Relaxed crystal structures

Rb3Mn2Br7 (P63), relaxed in r2SCAN+U+rVV10:
{"group": "P6_3", "cell": {"a": 12.101, "c": 6.632}, "sites": [["Rb", "6c", 0.3809, 0.1335, 0.245], ["Mn", "2a", 0, 0, 0.0101], ["Mn", "2b", "1/3", "2/3", 0.1679], ["Br", "6c", 0.1319, 0.2014, 0.261], ["Br", "6c", 0.4849, 0.5965, 0.0434], ["Br", "2b", "1/3", "2/3", 0.5436]]}

Rb3Mn2Br7 (P63), relaxed in r2SCAN:
{"group": "P6_3", "cell": {"a": 12.343, "c": 6.672}, "sites": [["Rb", "6c", 0.3821, 0.1287, 0.245], ["Mn", "2a", 0, 0, 0.015], ["Mn", "2b", "1/3", "2/3", 0.168], ["Br", "6c", 0.1308, 0.1956, 0.2661], ["Br", "6c", 0.4853, 0.6041, 0.0427], ["Br", "2b", "1/3", "2/3", 0.54]]}

K3Mn2Br7 (P63), relaxed in r2SCAN+U+rVV10:
{"group": "P6_3", "cell": {"a": 11.519, "c": 6.727}, "sites": [["K", "6c", 0.3844, 0.1394, 0.245], ["Mn", "2a", 0, 0, 0.0337], ["Mn", "2b", "1/3", "2/3", 0.1645], ["Br", "6c", 0.1343, 0.2109, 0.2858], ["Br", "6c", 0.4871, 0.5893, 0.0308], ["Br", "2b", "1/3", "2/3", 0.5347]]}
